Relaxed crystal structures

NbTeF2 (P4/mmm), relaxed in r2SCAN+rVV10:
{"group": "P4/mmm", "cell": {"a": 3.468, "c": 11.861}, "sites": [["Nb", "1a", 0, 0, 0], ["Nb", "1d", 0.5, 0.5, 0.5], ["Te", "2g", 0, 0, 0.3592], ["F", "4i", 0, 0.5, 0.0966]]}

NbTeF2 (P2/m), relaxed in r2SCAN+rVV10:
{"group": "P2/m", "cell": {"a": 6.081, "b": 4.002, "c": 14.715, "beta": 94.72}, "sites": [["Nb", "1a", 0, 0, 0], ["Nb", "1e", 0.5, 0.5, 0], ["Nb", "2m", 0.23, 0, 0.3999], ["Te", "2m", 0.3223, 0, 0.878], ["Te", "2n", 0.1776, 0.5, 0.1232], ["F", "1c", 0, 0, 0.5], ["F", "1g", 0.5, 0, 0.5], ["F", "2m", 0.0292, 0, 0.6765], ["F", "2m", 0.4584, 0, 0.3232], ["F", "2n", 0.2313, 0.5, 0.406]]}

NbTeF2 (P-1), relaxed in r2SCAN+rVV10:
{"group": "P-1", "cell": {"a": 6.722, "b": 7.362, "c": 24.251, "alpha": 89.96, "beta": 94.77, "gamma": 89.9}, "sites": [["Nb", "2i", 0.5017, 0.2183, 0.0003], ["Nb", "2i", 0.0497, -0.003, 0.1457], ["Nb", "2i", 0.05, 0.4995, 0.1423], ["Nb", "2i", 0.4073, 0.2533, 0.1353], ["Nb", "2i", 0.4135, 0.7461, 0.1335], ["Te", "2i", 0.2439, 0.0002, 0.0522], ["Te", "2i", 0.2694, 0.4995, 0.0491], ["Te", "2i", 0.7868, 0.2471, 0.0861], ["Te", "2i", 0.79, 0.7507, 0.085], ["Te", "2i", 0.6618, -0.0015, 0.1931], ["Te", "2i", 0.6609, 0.4991, 0.1979], ["Te", "2i", 0.1607, 0.2527, 0.224], ["Te", "2i", 0.181, 0.7459, 0.2239], ["Nb", "1b", 0, 0, 0.5], ["Nb", "1h", 0.5, 0.5, 0.5], ["Nb", "2i", 0.0465, 0.3222, 0.6369], ["Nb", "2i", 0.5188, 0.815, 0.6385], ["F", "2i", 0.2504, 0.0702, 0.4798], ["F", "2i", 0.8864, 0.2052, 0.4648], ["F", "2i", 0.0445, 0.137, 0.5718], ["F", "2i", 0.3137, 0.3486, 0.6242], ["F", "2i", 0.7964, 0.2172, 0.6454], ["F", "2i", 0.9424, 0.4978, 0.5886], ["F", "2i", 0.1413, 0.1523, 0.6951], ["F", "2i", 0.0357, 0.4899, 0.6952], ["F", "2i", 0.7561, 0.5752, 0.4863], ["F", "2i", 0.392, 0.7008, 0.4614], ["F", "2i", 0.5151, 0.6421, 0.5713], ["F", "2i", 0.7952, 0.8357, 0.6357], ["F", "2i", 0.2532, 0.7596, 0.6505], ["F", "2i", 0.4412, 0.9944, 0.5882], ["F", "2i", 0.5792, 0.6003, 0.683], ["F", "2i", 0.5356, 0.9676, 0.7017]]}

NbTeF2 (R-3), relaxed in r2SCAN+rVV10:
{"group": "R-3", "cell": {"a": 14.539, "c": 8.66}, "sites": [["Nb", "18f", 0.097, 0.121, 0.1311], ["Te", "18f", 0.2477, 0.3162, 0.299], ["F", "18f", 0.124, 0.0254, 0.2771], ["F", "18f", 0.2287, 0.1497, 0.0042]]}

NbTeF2 (C2/m), relaxed in r2SCAN+rVV10:
{"group": "C2/m", "cell": {"a": 10.225, "b": 11.787, "c": 9.904, "beta": 120.47}, "sites": [["Nb", "4i", 0.2159, 0, 0.0588], ["Nb", "8j", 0.042, 0.1182, 0.1583], ["Te", "4i", 0.4561, 0, 0.84], ["Te", "8j", 0.1111, 0.2937, 0.4003], ["F", "4g", 0, 0.2463, 0], ["F", "4i", 0.0883, 0, 0.3311], ["F", "8j", 0.1824, 0.1276, 0.9003], ["F", "8j", 0.231, 0.3756, 0.7744]]}

NbTeF2 (P-1), relaxed in r2SCAN+rVV10:
{"group": "P-1", "cell": {"a": 6.885, "b": 6.933, "c": 12.607, "alpha": 97.83, "beta": 101.25, "gamma": 90}, "sites": [["Nb", "2i", 0.2082, 0.1259, 0.0033], ["Nb", "2i", 0.2079, 0.6258, 0.0033], ["Te", "2i", 0.6206, 0.158, 0.1329], ["Te", "2i", 0.62, 0.6579, 0.1328], ["Te", "2i", 0.1309, 0.4154, 0.1632], ["Te", "2i", 0.1308, 0.9154, 0.1631], ["Nb", "2i", 0.2492, -0.0005, 0.4979], ["Nb", "2i", 0.2492, 0.4995, 0.4979], ["F", "2i", 0.529, 0.0892, 0.5865], ["F", "2i", 0.0328, 0.9535, 0.5864], ["F", "2i", 0.2103, 0.2705, 0.5826], ["F", "2i", 0.3489, 0.7705, 0.5826], ["F", "2i", 0.0328, 0.5893, 0.5864], ["F", "2i", 0.529, 0.4536, 0.5865], ["F", "2i", 0.7135, 0.772, 0.5885], ["F", "2i", 0.8498, 0.272, 0.5886]]}

NbF4 (C2/m), relaxed in r2SCAN+rVV10:
{"group": "C2/m", "cell": {"a": 6.947, "b": 6.931, "c": 4.977, "beta": 112.85}, "sites": [["Nb", "4g", 0, 0.25, 0], ["F", "4i", 0.0043, 0, 0.7725], ["F", "4i", 0.3684, 0, 0.7724], ["F", "8j", 0.1859, 0.3163, 0.7691]]}

NbTeF2 (P21/m), relaxed in r2SCAN+rVV10:
{"group": "P2_1/m", "cell": {"a": 6.883, "b": 6.938, "c": 23.562, "beta": 91.25}, "sites": [["Nb", "2e", 0.4823, 0.25, 0.1432], ["Nb", "2e", 0.4821, 0.75, 0.1431], ["Nb", "4f", 0.1079, 0, 0.1379], ["Te", "2e", 0.8705, 0.25, 0.2046], ["Te", "2e", 0.87, 0.75, 0.2045], ["Te", "4f", 0.3696, 0, 0.2294], ["Te", "4f", 0.7227, 0, 0.0808], ["Te", "2e", 0.2214, 0.25, 0.0526], ["Te", "2e", 0.2212, 0.75, 0.0526], ["Nb", "4f", 0.381, 0, 0.4025], ["Nb", "4f", 0.8811, 0, 0.4024], ["F", "4f", 0.634, 0.0665, 0.4478], ["F", "4f", 0.1346, 0.9335, 0.4478], ["F", "2e", 0.3165, 0.25, 0.4466], ["F", "2e", 0.4529, 0.75, 0.4467], ["F", "2e", 0.8169, 0.75, 0.4466], ["F", "2e", 0.9524, 0.25, 0.4467], ["F", "4f", 0.6283, 0.932, 0.3577], ["F", "4f", 0.1271, 0.068, 0.3577], ["F", "2e", 0.9465, 0.75, 0.3577], ["F", "2e", 0.8087, 0.25, 0.3578], ["F", "2e", 0.4467, 0.25, 0.3579], ["F", "2e", 0.3087, 0.75, 0.3579]]}

NbTeF2 (Cmcm), relaxed in r2SCAN+rVV10:
{"group": "Cmcm", "cell": {"a": 3.536, "b": 22.171, "c": 3.532}, "sites": [["Nb", "4c", 0, 0.1002, 0.25], ["Te", "4c", 0, 0.3263, 0.25], ["F", "4c", 0, 0.5522, 0.25], ["F", "4c", 0, 0.949, 0.25]]}

NbTeF2 (Immm), relaxed in r2SCAN+rVV10:
{"group": "Immm", "cell": {"a": 6.441, "b": 12.557, "c": 4.02}, "sites": [["Nb", "4e", 0.2292, 0, 0], ["Te", "4g", 0, 0.1778, 0], ["F", "4h", 0, 0.4027, 0.5], ["F", "4f", 0.7716, 0.5, 0]]}

NbTeF2 (P6/mmm), relaxed in r2SCAN+rVV10:
{"group": "P6/mmm", "cell": {"a": 13.445, "c": 4.012}, "sites": [["Nb", "6l", 0.4368, 0.8736, 0], ["Te", "6j", 0.3332, 0, 0], ["F", "6l", 0.2689, 0.5378, 0], ["F", "6m", 0.4254, 0.8508, 0.5]]}

NbTeF2 (C2/m), relaxed in r2SCAN+rVV10:
{"group": "C2/m", "cell": {"a": 12.89, "b": 3.831, "c": 6.449, "beta": 110.97}, "sites": [["Nb", "4i", 0.3675, 0, 0.016], ["Te", "4i", 0.8342, 0, 0.3276], ["F", "4i", 0.8937, 0, 0.9317], ["F", "4i", 0.5391, 0, 0.2008]]}

NbTeF2 (P4/mmm), relaxed in r2SCAN+rVV10:
{"group": "P4/mmm", "cell": {"a": 9.209, "c": 4.008}, "sites": [["Nb", "4l", 0.3274, 0, 0], ["Te", "4n", 0.2317, 0.5, 0], ["F", "4j", 0.144, 0.144, 0], ["F", "4m", 0.2989, 0, 0.5]]}

NbTeF2 (C2/m), relaxed in r2SCAN+rVV10:
{"group": "C2/m", "cell": {"a": 15.074, "b": 8.537, "c": 11.319, "beta": 125.83}, "sites": [["Nb", "4i", 0.1136, 0, 0.7792], ["Nb", "4i", 0.2074, 0, 0.5893], ["Nb", "8j", 0.1226, 0.2385, 0.2211], ["Te", "4i", 0.3408, 0, 0.8978], ["Te", "4i", 0.4254, 0, 0.6755], ["Te", "8j", 0.1572, 0.2746, 0.6822], ["F", "4g", 0, 0.2295, 0], ["F", "4i", 0.0318, 0, 0.4201], ["F", "4i", 0.1251, 0, 0.1789], ["F", "4i", 0.1884, 0, 0.9837], ["F", "8j", 0.0175, 0.1585, 0.8006], ["F", "8j", 0.1831, 0.1501, 0.4177]]}
